Relaxed crystal structures

OsZn2H6 (Fm-3m), relaxed in r2SCAN:
{"group": "Fm-3m", "cell": {"a": 6.507}, "sites": [["Zn", "8c", 0.25, 0.25, 0.25], ["Os", "4a", 0, 0, 0], ["H", "24e", 0.257, 0, 0]]}

OsBe2H6 (Fm-3m), relaxed in r2SCAN:
{"group": "Fm-3m", "cell": {"a": 6.088}, "sites": [["Be", "8c", 0.25, 0.25, 0.25], ["Os", "4a", 0, 0, 0], ["H", "24e", 0.2708, 0, 0]]}
